Relaxed point defects in Cd4Se3Te2Zn (R3m)

Each is one defect in a periodic cell, named by the atoms that it adds and removes. Nearby atoms may have rearranged, and its site needn't be the most stable one. Unless it was free, the lattice is the bulk crystal's, which may come from another functional.

Zn in place of one Se atom (Cd28Se20Te14Zn8, charge -4), relaxed in r2SCAN:
70
Lattice="-8.7857 -7.6086 0 2.1964 -11.4129 0 0 -2.5362 17.961" pbc="T T T"
Cd -2.111 -11.339 0.002
Cd -6.533 -18.957 1.305
Se -4.258 -15.076 2.57
Se -6.549 -11.556 2.578
Se -2.138 -11.386 2.636
Se -4.369 -7.733 2.624
Se 0.004 -7.483 2.592
Se -2.319 -3.925 2.577
Cd -6.501 -16.552 2.961
Cd -6.832 -8.917 3.082
Cd 0.252 -12.726 3.158
Cd -2.107 -8.858 3.429
Cd -4.487 -5.223 3.439
Cd -0.05 -4.99 3.436
Cd -4.295 -12.602 3.499
Zn -6.604 -18.885 3.969
Se -6.615 -16.445 6.058
Se -0.111 -12.745 6.139
Se -6.566 -8.924 6.062
Se -2.172 -8.884 6.135
Se -4.452 -5.114 6.139
Se -0.03 -5.024 6.134
Se -4.425 -12.685 6.177
Cd -4.494 -17.815 6.896
Cd 0.052 -10.205 6.906
Cd -2.21 -6.343 6.924
Cd -0.03 -2.448 6.922
Cd -6.638 -13.986 6.969
Cd -2.238 -13.987 7.018
Cd -4.409 -10.124 6.978
Se -4.415 -17.762 9.619
Se -0.006 -10.145 9.631
Se -2.203 -6.328 9.63
Se -0.006 -2.533 9.637
Se -2.235 -13.977 9.714
Se -6.614 -13.92 9.672
Se -4.382 -10.143 9.685
Cd -6.604 -19.027 10.528
Cd -4.442 -15.244 10.521
Cd -6.593 -11.392 10.544
Cd -2.184 -11.423 10.525
Cd -4.405 -7.599 10.497
Cd -0.011 -7.613 10.513
Cd -2.191 -3.798 10.527
Te -4.397 -7.588 13.345
Te -6.587 -19.037 13.367
Te -4.402 -15.21 13.363
Te -6.603 -11.391 13.381
Te -2.186 -11.416 13.369
Te -0.003 -7.584 13.366
Te -2.173 -3.787 13.365
Zn -6.596 -16.508 14.215
Zn -2.169 -16.467 14.214
Zn -4.397 -12.661 14.231
Zn -2.199 -8.873 14.191
Zn -6.552 -8.865 14.334
Zn -0.002 -12.679 14.354
Zn 0.009 -5.074 14.363
Te -6.592 -16.487 16.827
Te -2.167 -16.463 16.826
Te -2.198 -8.872 16.807
Te 0.238 -12.825 16.943
Te -4.369 -12.656 16.852
Te -6.805 -8.993 16.923
Te 0.017 -4.784 16.952
Cd -4.341 -17.836 17.898
Cd -6.665 -13.918 17.902
Cd -0.023 -10.254 17.923
Cd -2.068 -6.307 17.909
Cd -4.47 -10.056 17.958

Zn in place of one Se atom (Cd28Se20Te14Zn8, charge -1, atomic moments summing to 0.5 μB), relaxed in r2SCAN:
70
Lattice="-8.7857 -7.6086 0 2.1964 -11.4129 0 0 -2.5362 17.961" pbc="T T T"
Cd 0.07 -7.812 0.032
Cd -2.156 -3.852 0.045
Cd -4.35 -15.295 0.053
Cd -8.185 -8.084 0.469
Se -6.638 -11.406 2.627
Se -2.424 -11.34 2.625
Se -4.295 -7.52 2.585
Se -4.466 -15.229 2.691
Se -0.031 -7.507 2.671
Se -2.262 -3.69 2.674
Zn 1.938 -11.229 2.876
Cd -6.665 -8.703 2.904
Cd -4.509 -12.713 3.51
Cd -0.195 -12.489 3.481
Cd -2.181 -8.838 3.509
Cd -4.418 -5.018 3.487
Cd -0.08 -4.977 3.478
Cd -6.7 -16.428 3.708
Se -6.678 -8.789 5.814
Se -4.443 -12.609 6.175
Se -0.106 -12.641 6.19
Se -2.25 -8.809 6.172
Se -4.451 -5.029 6.163
Se -0.038 -4.986 6.155
Se -6.653 -16.373 6.365
Cd -4.445 -17.784 6.938
Cd -4.532 -10.025 6.889
Cd -0.008 -2.409 6.903
Cd -2.27 -13.918 7.046
Cd -0.074 -10.119 7.034
Cd -2.226 -6.261 6.994
Cd -6.636 -13.822 7.076
Se -4.412 -17.776 9.632
Se -4.404 -10.116 9.595
Se -0.003 -2.508 9.597
Se -6.602 -13.905 9.73
Se -2.233 -13.943 9.71
Se -0.041 -10.143 9.706
Se -2.21 -6.301 9.666
Cd -6.612 -19.024 10.532
Cd -4.42 -15.251 10.526
Cd -6.591 -11.351 10.519
Cd -4.399 -7.602 10.515
Cd -0.021 -7.596 10.512
Cd -2.19 -3.761 10.528
Cd -2.235 -11.406 10.572
Te 0.039 -7.655 13.342
Te -6.575 -19.078 13.375
Te -4.363 -15.263 13.366
Te -2.128 -11.477 13.432
Te -6.549 -11.439 13.351
Te -4.351 -7.649 13.359
Te -2.166 -3.826 13.377
Zn -6.546 -16.546 14.204
Zn -2.156 -16.536 14.227
Zn -4.354 -12.726 14.222
Zn -6.547 -8.917 14.209
Zn -2.147 -8.924 14.211
Zn 0.041 -5.12 14.161
Zn 0.086 -12.759 14.416
Te -6.549 -16.601 16.832
Te -6.556 -8.936 16.832
Te -2.057 -8.929 16.841
Te 0.049 -5.187 16.786
Te -2.168 -16.532 16.866
Te -4.344 -12.736 16.853
Te 0.354 -12.946 17.075
Cd -2.075 -13.944 17.949
Cd -4.294 -10.144 17.897
Cd -6.545 -14.082 17.955

Zn in place of one Te atom (Cd28Se21Te13Zn8, charge +4), relaxed in r2SCAN:
70
Lattice="-8.7857 -7.6086 0 2.1964 -11.4129 0 0 -2.5362 17.961" pbc="T T T"
Cd -4.194 -7.707 0.132
Cd -2.208 -3.721 0.1
Cd -0.028 -0.167 0.134
Cd -2.402 -11.491 0.22
Cd -3.915 -15.374 0.268
Cd -6.564 -10.922 0.268
Cd -0.448 -7.734 0.27
Se -6.574 -19.004 2.701
Se -4.414 -15.146 2.745
Se -4.416 -7.542 2.696
Se 0.028 -7.545 2.749
Se -2.227 -3.746 2.688
Se -6.57 -11.389 2.763
Se -2.151 -11.306 2.753
Cd -6.58 -16.498 3.573
Cd 0.022 -12.651 3.592
Cd -4.323 -12.598 3.603
Cd -6.579 -8.84 3.622
Cd -2.214 -8.761 3.626
Cd -4.394 -5.012 3.605
Cd -0.045 -4.987 3.565
Se -6.589 -16.453 6.19
Se -4.392 -12.643 6.21
Se 0.01 -12.63 6.208
Se -6.602 -8.824 6.231
Se -2.213 -8.826 6.228
Se -4.387 -5.022 6.211
Se -0.001 -5.046 6.179
Cd -4.381 -17.695 7.009
Cd -6.589 -13.92 6.985
Cd -2.184 -13.898 6.998
Cd -4.407 -10.111 7.003
Cd -0.01 -10.092 6.995
Cd -2.193 -6.29 7.012
Cd -0.005 -2.529 6.985
Se -6.6 -13.918 9.647
Se -4.376 -17.699 9.683
Se -2.191 -13.913 9.654
Se -4.389 -10.113 9.658
Se -0.019 -10.084 9.672
Se -2.217 -6.295 9.663
Se -0.01 -2.56 9.658
Cd -6.591 -19.022 10.047
Cd -4.391 -15.145 10.417
Cd -6.562 -11.392 10.42
Cd -2.202 -11.396 10.418
Cd -4.383 -7.6 10.434
Cd -0.02 -7.538 10.428
Cd -2.227 -3.782 10.467
Te -6.591 -19.004 13.264
Te -4.352 -15.153 13.309
Te -6.601 -11.381 13.298
Te -2.253 -11.361 13.292
Te -0.048 -7.551 13.32
Te -4.335 -7.549 13.306
Te -2.199 -3.791 13.335
Zn -6.588 -16.382 13.511
Zn -0.165 -12.704 14.035
Zn -6.409 -8.894 14.042
Zn -2.193 -16.469 14.116
Zn -4.425 -12.629 14.095
Zn -2.195 -8.885 14.137
Zn 0.022 -5.021 14.121
Zn -6.598 -19.53 15.778
Te -2.182 -16.39 16.784
Te -4.376 -12.676 16.776
Te -0.026 -12.654 16.83
Te -6.583 -8.867 16.826
Te -2.217 -8.768 16.801
Te 0.011 -5.149 16.78

Zn in place of one Te atom (Cd28Se21Te13Zn8, charge -2), relaxed in r2SCAN:
70
Lattice="-8.7857 -7.6086 0 2.1964 -11.4129 0 0 -2.5362 17.961" pbc="T T T"
Cd -4.459 -14.641 0.049
Cd -6.743 -12.372 0.258
Se -6.581 -19.004 2.536
Se -2.181 -11.419 2.552
Se -4.397 -7.654 2.562
Se -0.035 -7.634 2.632
Se -2.145 -3.836 2.58
Se -4.327 -15.231 2.697
Se -6.571 -11.439 2.775
Cd -6.589 -16.47 3.415
Cd 0.025 -12.692 3.37
Cd -6.607 -8.858 3.43
Cd -4.334 -5.12 3.412
Cd -4.338 -12.699 3.509
Cd -2.206 -8.915 3.459
Cd 0.01 -5.137 3.531
Se -6.595 -16.5 6.112
Se 0.02 -12.685 6.067
Se -6.589 -8.882 6.118
Se -2.22 -8.898 6.144
Se -4.372 -5.09 6.107
Se -4.361 -12.698 6.186
Se -0.009 -5.11 6.192
Cd -4.383 -17.755 6.952
Cd -6.571 -13.977 7
Cd -2.142 -13.975 6.973
Cd -4.407 -10.161 7.012
Cd -0.006 -10.163 6.968
Cd -2.217 -6.369 7.014
Cd 0.004 -2.555 6.951
Se -4.402 -17.751 9.608
Se -2.156 -13.951 9.635
Se -0.028 -10.16 9.633
Se 0.007 -2.594 9.607
Se -6.59 -13.968 9.663
Se -4.405 -10.155 9.677
Se -2.232 -6.333 9.666
Cd -6.595 -19.069 10.428
Cd -4.357 -15.217 10.511
Cd -4.423 -7.611 10.545
Cd -0.031 -7.616 10.518
Cd -6.593 -11.438 10.574
Cd -2.21 -11.438 10.571
Cd -2.178 -3.806 10.589
Te -6.597 -19.091 13.218
Te -4.426 -15.275 13.312
Te -0.06 -7.616 13.328
Te -2.257 -11.461 13.409
Te -6.59 -11.415 13.406
Te -4.423 -7.592 13.362
Te -2.175 -3.779 13.418
Zn -6.674 -16.584 14.155
Zn -2.196 -16.466 14.233
Zn -2.24 -8.899 14.217
Zn -4.442 -12.795 14.302
Zn 0.025 -12.631 14.272
Zn -6.613 -8.865 14.281
Zn 0.009 -5.106 14.304
Zn -6.4 -16.799 16.448
Te -2.002 -16.307 16.85
Te -2.419 -8.986 16.836
Te -4.686 -13.024 16.936
Te 0.134 -12.24 16.897
Te -6.588 -8.589 16.9
Te 0.224 -5.16 16.925
Cd -2.102 -13.661 17.796
Cd -4.663 -10.377 17.829
Cd -8.781 -10.118 17.761
Cd -2.101 -6.391 17.833
Cd 0.157 -9.392 17.928

Zn in place of one Te atom (Cd28Se21Te13Zn8, charge +3, atomic moments summing to 0.5 μB), relaxed in r2SCAN:
70
Lattice="-8.7857 -7.6086 0 2.1964 -11.4129 0 0 -2.5362 17.961" pbc="T T T"
Cd -2.227 -11.359 0.1
Cd -4.245 -7.615 0.084
Cd -2.318 -3.76 0.075
Cd 0.024 -0.199 0.088
Cd -6.569 -10.994 0.239
Cd -0.242 -7.69 0.193
Se -4.437 -15.167 2.579
Se -6.578 -19.017 2.677
Se -2.16 -11.339 2.686
Se -4.406 -7.575 2.677
Se 0.033 -7.559 2.725
Se -2.24 -3.76 2.673
Se -6.582 -11.406 2.753
Cd -6.554 -16.488 3.537
Cd -4.328 -12.66 3.524
Cd -4.44 -5.029 3.51
Cd 0.01 -12.656 3.564
Cd -6.584 -8.847 3.598
Cd -2.205 -8.812 3.576
Cd -0.059 -5.006 3.556
Se -4.412 -5.035 6.146
Se -6.584 -16.462 6.167
Se -4.387 -12.657 6.154
Se 0.001 -12.645 6.194
Se -6.591 -8.844 6.221
Se -2.195 -8.835 6.198
Se -0.009 -5.037 6.184
Cd -4.387 -17.716 7.013
Cd -6.585 -13.924 6.967
Cd -2.196 -13.924 6.989
Cd -4.385 -10.13 6.991
Cd 0.003 -10.111 6.998
Cd -2.216 -6.294 6.991
Cd -0.007 -2.512 7.016
Se -6.594 -13.925 9.634
Se -2.189 -13.929 9.649
Se -4.371 -17.714 9.688
Se -4.382 -10.126 9.653
Se -0.009 -10.104 9.677
Se -2.215 -6.306 9.653
Se -0.007 -2.524 9.694
Cd -6.582 -18.993 10.28
Cd -4.391 -15.163 10.443
Cd -6.567 -11.397 10.436
Cd -0.012 -7.555 10.436
Cd -2.198 -11.409 10.452
Cd -4.377 -7.61 10.474
Cd -2.215 -3.791 10.489
Te -4.339 -15.192 13.326
Te -6.591 -11.416 13.3
Te -2.219 -11.417 13.316
Te -4.357 -7.602 13.344
Te -0.042 -7.577 13.321
Te -6.579 -19.025 13.431
Te -2.19 -3.818 13.353
Zn -6.582 -16.409 13.609
Zn -4.413 -12.664 14.121
Zn -0.09 -12.723 14.113
Zn -6.465 -8.937 14.132
Zn -2.191 -8.926 14.139
Zn -2.166 -16.512 14.176
Zn 0.032 -5.046 14.153
Zn -6.498 -18.596 16.18
Te -2.289 -16.396 16.823
Te -4.384 -12.661 16.794
Te 0.118 -12.658 16.815
Te -6.588 -8.961 16.814
Te -2.144 -8.807 16.797
Te -0.032 -5.221 16.805
Cd -4.442 -17.74 17.939

One interstitial Zn atom (Cd64Se48Te32Zn17, charge +2), relaxed in r2SCAN:
161
Lattice="-17.5713 0 0 -8.7857 -15.2172 0 -8.7857 5.0724 17.961" pbc="T T T"
Cd -17.595 -15.202 0.024
Cd -24.133 -11.401 0.025
Cd -19.767 -11.414 0.009
Cd -15.389 -11.402 0.025
Cd -21.961 -7.627 0.025
Cd -17.57 -7.635 0.026
Cd -13.173 -7.612 0.009
Cd -8.776 -7.6 0.009
Cd -10.975 -3.8 0.007
Cd -13.166 0.006 0.024
Cd -13.292 -15.151 0.067
Cd -26.254 -15.147 0.067
Cd -10.969 -11.234 0.119
Cd -19.76 -3.924 0.065
Cd -15.222 -3.899 0.12
Cd -6.724 -3.876 0.12
Se -19.764 -11.413 2.645
Se -13.173 -7.609 2.646
Se -8.779 -7.606 2.647
Se -10.976 -3.804 2.645
Se -24.15 -11.41 2.655
Se -15.375 -11.41 2.655
Se -10.976 -11.425 2.709
Se -21.958 -7.612 2.656
Se -17.569 -7.614 2.656
Se -19.762 -3.798 2.671
Se -15.383 -3.798 2.71
Se -6.569 -3.792 2.711
Se -17.573 0 2.671
Se -13.173 0.004 2.654
Se -8.786 0.005 2.654
Se -4.386 0.001 2.671
Cd -26.324 -12.678 3.532
Cd -21.953 -12.678 3.497
Cd -17.576 -12.677 3.497
Cd -13.203 -12.676 3.531
Cd -24.158 -8.875 3.505
Cd -19.765 -8.887 3.498
Cd -15.368 -8.875 3.505
Cd -10.976 -8.857 3.527
Cd -21.947 -5.098 3.53
Cd -17.581 -5.1 3.533
Cd -13.157 -5.083 3.527
Cd -8.796 -5.079 3.525
Cd -19.766 -1.267 3.526
Cd -10.98 -1.271 3.503
Cd -15.357 -1.246 3.529
Cd -6.604 -1.242 3.533
Se -26.351 -12.685 6.174
Se -21.958 -12.681 6.154
Se -17.569 -12.681 6.154
Se -13.176 -12.683 6.173
Se -24.159 -8.875 6.157
Se -19.764 -8.88 6.154
Se -15.367 -8.875 6.157
Se -10.977 -8.875 6.172
Se -21.956 -5.072 6.173
Se -17.572 -5.073 6.175
Se -13.174 -5.074 6.172
Se -8.782 -5.073 6.171
Se -19.764 -1.267 6.166
Se -15.374 -1.265 6.172
Se -10.978 -1.274 6.156
Se -6.584 -1.264 6.175
Cd -26.352 -10.146 7.005
Cd -21.965 -10.145 6.976
Cd -17.563 -10.144 6.975
Cd -13.176 -10.146 7.006
Cd -24.156 -6.343 7.003
Cd -19.765 -6.35 7.003
Cd -15.373 -6.343 7.006
Cd -10.979 -6.341 7.019
Cd -21.96 -2.536 7.012
Cd -17.57 -2.536 7.013
Cd -13.176 -2.536 7.004
Cd -8.783 -2.536 7.005
Cd -19.765 1.266 7.014
Cd -15.365 1.27 7.003
Cd -10.978 1.26 6.974
Cd -6.591 1.271 7.004
Se -26.36 -10.144 9.664
Se -21.976 -10.138 9.658
Se -17.55 -10.136 9.657
Se -13.17 -10.144 9.665
Se -24.163 -6.338 9.662
Se -19.766 -6.334 9.66
Se -15.371 -6.336 9.665
Se -10.981 -6.34 9.673
Se -21.961 -2.536 9.667
Se -17.57 -2.535 9.667
Se -13.179 -2.542 9.663
Se -8.781 -2.542 9.664
Se -10.978 1.246 9.657
Se -19.765 1.268 9.668
Se -15.377 1.265 9.66
Se -6.581 1.265 9.661
Cd -19.762 -11.417 10.275
Cd -28.551 -11.42 10.52
Cd -24.176 -11.425 10.488
Cd -15.354 -11.426 10.491
Cd -26.358 -7.61 10.511
Cd -21.963 -7.59 10.484
Cd -17.572 -7.589 10.489
Cd -13.178 -7.609 10.511
Cd -24.153 -3.804 10.517
Cd -19.767 -3.799 10.513
Cd -15.38 -3.802 10.52
Cd -10.981 -3.805 10.51
Cd -21.957 -0.004 10.514
Cd -17.575 -0.004 10.513
Cd -13.196 -0.012 10.489
Cd -8.763 -0.013 10.49
Te -24.184 -11.402 13.33
Te -19.763 -11.413 13.326
Te -15.346 -11.405 13.333
Te -21.991 -7.59 13.329
Te -17.552 -7.591 13.332
Te -13.177 -0.029 13.332
Te -8.776 -0.034 13.334
Te -28.55 -11.416 13.365
Te -26.366 -7.606 13.352
Te -13.175 -7.604 13.353
Te -24.155 -3.809 13.362
Te -19.764 -3.795 13.353
Te -15.375 -3.801 13.366
Te -10.98 -3.81 13.352
Te -21.952 -0.005 13.354
Te -17.573 -0.002 13.353
Zn -19.775 -8.771 14.091
Zn -13.266 2.484 14.091
Zn -8.692 2.477 14.096
Zn -28.559 -8.881 14.197
Zn -24.178 -8.873 14.161
Zn -15.364 -8.869 14.164
Zn -26.356 -5.073 14.196
Zn -21.95 -5.055 14.181
Zn -17.58 -5.055 14.184
Zn -13.177 -5.072 14.194
Zn -24.132 -1.278 14.179
Zn -19.762 -1.269 14.203
Zn -15.393 -1.268 14.188
Zn -10.981 -1.286 14.171
Zn -21.947 2.516 14.184
Zn -17.58 2.518 14.185
Zn -10.964 3.815 16.051
Te -32.907 -8.851 16.806
Te -28.56 -8.872 16.836
Te -24.203 -8.85 16.803
Te -19.773 -8.851 16.82
Te -30.74 -5.069 16.833
Te -26.355 -5.077 16.834
Te -21.969 -5.093 16.831
Te -17.546 -5.081 16.832
Te -28.546 -1.312 16.811
Te -24.176 -1.277 16.831
Te -19.762 -1.265 16.845
Te -15.344 -1.26 16.836
Te -26.331 2.531 16.822
Te -13.18 2.536 16.816
Te -21.968 2.552 16.834
Te -17.555 2.561 16.833

Te in place of one Zn atom (Cd64Se48Te33Zn15, charge +2), relaxed in r2SCAN:
160
Lattice="-17.5713 0 0 -8.7857 -15.2172 0 -8.7857 5.0724 17.961" pbc="T T T"
Cd -10.966 -11.422 0.001
Cd -6.619 -11.418 0.007
Cd -13.145 -7.591 0.017
Cd -8.79 -7.61 0.005
Cd -4.432 -7.582 0.022
Cd -17.571 -7.461 0.045
Cd -15.387 -3.797 0.001
Cd -10.997 -3.797 0.003
Cd -6.596 -3.793 0.004
Cd -2.192 -3.791 0.005
Cd -13.219 -0.02 0.005
Cd -8.792 -0.03 0.023
Cd -4.369 -0.019 0.002
Cd -19.951 -11.507 0.068
Cd -15.21 -11.508 0.051
Se -24.163 -11.412 2.641
Se -10.981 -11.413 2.636
Se -21.973 -7.603 2.65
Se -13.171 -7.606 2.645
Se -8.787 -7.607 2.641
Se -19.767 -3.807 2.639
Se -15.377 -3.809 2.636
Se -10.984 -3.804 2.641
Se -6.593 -3.803 2.642
Se -17.572 0 2.629
Se -13.183 -0.001 2.639
Se -4.392 -0.001 2.638
Se -19.778 -11.417 2.677
Se -15.368 -11.418 2.664
Se -17.57 -7.613 2.66
Se -8.788 -0.007 2.651
Cd -26.359 -12.688 3.479
Cd -21.991 -12.695 3.509
Cd -17.572 -12.699 3.501
Cd -13.157 -12.694 3.504
Cd -24.172 -8.881 3.484
Cd -19.787 -8.867 3.503
Cd -15.357 -8.871 3.5
Cd -10.975 -8.883 3.484
Cd -21.968 -5.063 3.486
Cd -17.573 -5.062 3.498
Cd -13.181 -5.067 3.484
Cd -8.789 -5.073 3.481
Cd -19.764 -1.268 3.477
Cd -15.383 -1.271 3.477
Cd -10.995 -1.274 3.485
Cd -6.583 -1.272 3.486
Se -26.357 -12.687 6.133
Se -17.571 -12.679 6.15
Se -24.162 -8.88 6.141
Se -15.375 -8.876 6.148
Se -10.981 -8.879 6.14
Se -21.964 -5.07 6.141
Se -17.573 -5.074 6.148
Se -13.183 -5.071 6.14
Se -8.788 -5.072 6.142
Se -19.761 -1.263 6.129
Se -15.381 -1.267 6.131
Se -10.986 -1.266 6.141
Se -6.588 -1.265 6.141
Se -21.967 -12.683 6.156
Se -13.177 -12.68 6.152
Se -19.769 -8.875 6.151
Cd -24.16 -6.344 6.948
Cd -10.989 -6.343 6.949
Cd -8.788 -2.533 6.949
Cd -26.359 -10.156 6.959
Cd -21.968 -10.145 6.981
Cd -17.572 -10.144 6.989
Cd -13.178 -10.145 6.981
Cd -19.771 -6.339 6.981
Cd -15.377 -6.34 6.98
Cd -21.956 -2.529 6.952
Cd -17.574 -2.536 6.977
Cd -13.189 -2.532 6.957
Cd -19.766 1.266 6.981
Cd -15.38 1.263 6.982
Cd -10.983 1.267 6.981
Cd -6.589 1.267 6.981
Se -26.36 -10.165 9.631
Se -21.96 -10.147 9.642
Se -17.574 -10.14 9.647
Se -13.188 -10.143 9.642
Se -24.145 -6.346 9.627
Se -19.765 -6.338 9.641
Se -15.386 -6.338 9.641
Se -11.005 -6.347 9.628
Se -21.939 -2.517 9.619
Se -17.574 -2.528 9.637
Se -13.203 -2.52 9.627
Se -8.785 -2.516 9.627
Se -19.766 1.272 9.642
Se -15.38 1.268 9.642
Se -10.982 1.277 9.642
Se -6.589 1.279 9.642
Cd -26.36 -7.613 10.343
Cd -24.146 -3.794 10.349
Cd -10.993 -3.795 10.346
Cd -28.574 -11.415 10.486
Cd -24.149 -11.417 10.482
Cd -19.763 -11.408 10.504
Cd -15.386 -11.406 10.504
Cd -21.943 -7.621 10.481
Cd -17.577 -7.612 10.503
Cd -13.211 -7.619 10.485
Cd -19.758 -3.809 10.482
Cd -15.393 -3.81 10.481
Cd -21.968 0.017 10.483
Cd -17.575 0.001 10.5
Cd -13.178 0.018 10.484
Cd -8.785 0.028 10.478
Te -23.887 -3.651 13.238
Te -28.555 -11.436 13.329
Te -24.154 -11.444 13.326
Te -19.761 -11.411 13.34
Te -15.372 -11.403 13.34
Te -26.369 -7.895 13.26
Te -21.929 -7.621 13.324
Te -17.573 -7.602 13.338
Te -13.218 -7.616 13.33
Te -19.728 -3.785 13.324
Te -15.413 -3.782 13.322
Te -11.237 -3.667 13.254
Te -21.933 0.03 13.325
Te -17.569 0.004 13.339
Te -13.2 0.024 13.33
Te -8.78 0.036 13.323
Zn -28.697 -8.959 14.227
Zn -24.031 -8.957 14.211
Zn -19.733 -8.894 14.192
Zn -15.417 -8.886 14.202
Te -26.358 -5.081 14.22
Zn -21.827 -5.128 14.2
Zn -17.574 -5.084 14.196
Zn -13.328 -5.126 14.215
Zn -19.756 -1.258 14.198
Zn -15.387 -1.257 14.201
Zn -24.142 -1.126 14.203
Zn -10.985 -1.121 14.212
Zn -21.978 2.549 14.192
Zn -17.573 2.525 14.199
Zn -13.156 2.549 14.199
Zn -8.776 2.572 14.194
Te -32.96 -8.869 16.831
Te -28.565 -8.912 16.84
Te -24.161 -8.916 16.827
Te -19.769 -8.873 16.822
Te -17.577 -5.063 16.826
Te -30.786 -5.044 16.832
Te -21.936 -5.049 16.82
Te -28.581 -1.263 16.83
Te -24.134 -1.268 16.822
Te -19.757 -1.256 16.826
Te -15.392 -1.253 16.83
Te -26.359 2.541 16.825
Te -21.977 2.531 16.825
Te -17.581 2.53 16.828
Te -13.177 2.528 16.829
Te -26.369 -5.1 17.095
Cd -17.581 -10.143 17.956

One interstitial Cd atom (Cd65Se48Te32Zn16, charge +2), relaxed in r2SCAN:
161
Lattice="-17.5713 0 0 -8.7857 -15.2172 0 -8.7857 5.0724 17.961" pbc="T T T"
Cd -26.263 -15.186 0.038
Cd -21.953 -15.184 0.006
Cd -17.597 -15.213 0.009
Cd -13.269 -15.146 0.041
Cd -24.145 -11.409 0.008
Cd -15.407 -11.418 0.006
Cd -21.967 -7.638 0.011
Cd -17.576 -7.617 0.005
Cd -19.782 -3.915 0.048
Cd -10.978 -11.138 0.15
Cd -15.129 -3.935 0.153
Cd -6.816 -3.935 0.156
Se -24.16 -11.411 2.637
Se -19.769 -11.41 2.625
Se -15.384 -11.413 2.635
Se -21.97 -7.614 2.641
Se -17.576 -7.609 2.636
Se -13.185 -7.611 2.616
Se -8.799 -7.61 2.628
Se -10.998 -3.808 2.621
Se -17.582 -0.004 2.649
Se -13.181 0.009 2.636
Se -8.797 0.001 2.64
Se -10.988 -11.414 2.726
Se -19.779 -3.799 2.658
Se -15.381 -3.8 2.727
Se -6.6 -3.807 2.733
Se -4.394 -0.003 2.653
Cd -26.328 -12.683 3.514
Cd -21.958 -12.672 3.481
Cd -17.585 -12.68 3.478
Cd -13.218 -12.684 3.516
Cd -24.174 -8.874 3.483
Cd -19.771 -8.883 3.476
Cd -15.377 -8.876 3.479
Cd -10.995 -8.846 3.526
Cd -21.961 -5.103 3.521
Cd -17.596 -5.098 3.516
Cd -13.162 -5.097 3.522
Cd -8.834 -5.091 3.52
Cd -19.776 -1.268 3.519
Cd -10.991 -1.277 3.481
Cd -15.364 -1.234 3.519
Cd -6.613 -1.244 3.516
Se -21.966 -12.681 6.136
Se -17.576 -12.684 6.134
Se -24.174 -8.872 6.134
Se -19.772 -8.877 6.132
Se -15.369 -8.873 6.131
Se -10.986 -1.282 6.132
Se -26.357 -12.686 6.157
Se -13.183 -12.686 6.159
Se -10.987 -8.873 6.167
Se -21.967 -5.075 6.163
Se -17.579 -5.071 6.159
Se -13.18 -5.078 6.164
Se -8.799 -5.077 6.163
Se -19.772 -1.268 6.157
Se -15.379 -1.263 6.161
Se -6.592 -1.267 6.159
Cd -21.978 -10.14 6.945
Cd -17.566 -10.142 6.939
Cd -10.987 1.252 6.945
Cd -26.36 -10.147 6.99
Cd -13.185 -10.148 6.99
Cd -24.17 -6.344 6.988
Cd -19.772 -6.349 6.988
Cd -15.382 -6.345 6.989
Cd -10.99 -6.344 7.014
Cd -21.969 -2.538 6.998
Cd -17.576 -2.536 7
Cd -13.182 -2.539 6.989
Cd -8.791 -2.54 6.987
Cd -19.77 1.267 7
Cd -15.372 1.272 6.994
Cd -6.599 1.269 6.987
Se -26.363 -10.143 9.648
Se -21.991 -10.135 9.623
Se -17.549 -10.131 9.617
Se -13.175 -10.144 9.648
Se -24.171 -6.339 9.646
Se -19.773 -6.335 9.643
Se -15.375 -6.337 9.648
Se -13.183 -2.543 9.648
Se -8.789 -2.546 9.645
Se -10.986 1.233 9.623
Se -6.587 1.263 9.644
Se -10.987 -6.342 9.665
Se -21.969 -2.537 9.651
Se -17.574 -2.535 9.654
Se -19.768 1.269 9.653
Se -15.384 1.263 9.65
Cd -19.768 -11.419 10.196
Cd -28.554 -11.417 10.504
Cd -24.182 -11.426 10.478
Cd -15.361 -11.425 10.467
Cd -26.363 -7.611 10.498
Cd -21.969 -7.594 10.464
Cd -17.577 -7.59 10.468
Cd -13.184 -7.611 10.499
Cd -24.162 -3.806 10.497
Cd -19.772 -3.799 10.491
Cd -15.382 -3.803 10.504
Cd -10.987 -3.808 10.499
Cd -21.961 -0.005 10.492
Cd -17.58 -0.004 10.504
Cd -13.202 -0.014 10.479
Cd -8.771 -0.016 10.469
Te -19.779 -11.418 13.215
Te -28.554 -11.416 13.347
Te -24.19 -11.408 13.32
Te -15.358 -11.404 13.313
Te -26.366 -7.603 13.337
Te -21.996 -7.596 13.309
Te -17.558 -7.595 13.313
Te -13.175 -7.609 13.338
Te -24.162 -3.806 13.338
Te -19.775 -3.801 13.33
Te -15.38 -3.809 13.349
Te -10.983 -3.813 13.337
Te -21.959 -0.006 13.33
Te -17.58 -0.008 13.344
Te -13.186 -0.034 13.321
Te -8.787 -0.035 13.312
Zn -24.183 -8.876 14.147
Zn -15.366 -8.869 14.145
Zn -19.78 -8.773 14.088
Zn -21.956 2.516 14.15
Zn -13.277 2.475 14.108
Zn -8.701 2.474 14.087
Zn -28.555 -8.881 14.177
Zn -26.359 -5.072 14.181
Zn -21.962 -5.059 14.152
Zn -17.59 -5.057 14.159
Zn -13.181 -5.075 14.176
Zn -24.14 -1.274 14.152
Zn -19.771 -1.277 14.185
Zn -15.402 -1.277 14.173
Zn -10.989 -1.289 14.156
Zn -17.586 2.514 14.175
Cd -10.968 3.812 16.054
Te -32.925 -8.859 16.788
Te -28.552 -8.864 16.816
Te -24.202 -8.864 16.789
Te -19.766 -8.727 16.846
Te -30.75 -5.079 16.815
Te -26.359 -5.065 16.817
Te -21.988 -5.104 16.807
Te -17.548 -5.074 16.812
Te -28.562 -1.308 16.795
Te -24.179 -1.269 16.807
Te -19.784 -1.272 16.823
Te -15.358 -1.284 16.82
Te -26.237 2.443 16.846
Te -21.97 2.577 16.806
Te -17.582 2.551 16.821
Te -13.297 2.479 16.856
Cd -28.552 -6.333 17.949
Cd -21.983 -2.562 17.934
Cd -17.584 -2.53 17.949
Cd -19.793 1.269 17.94
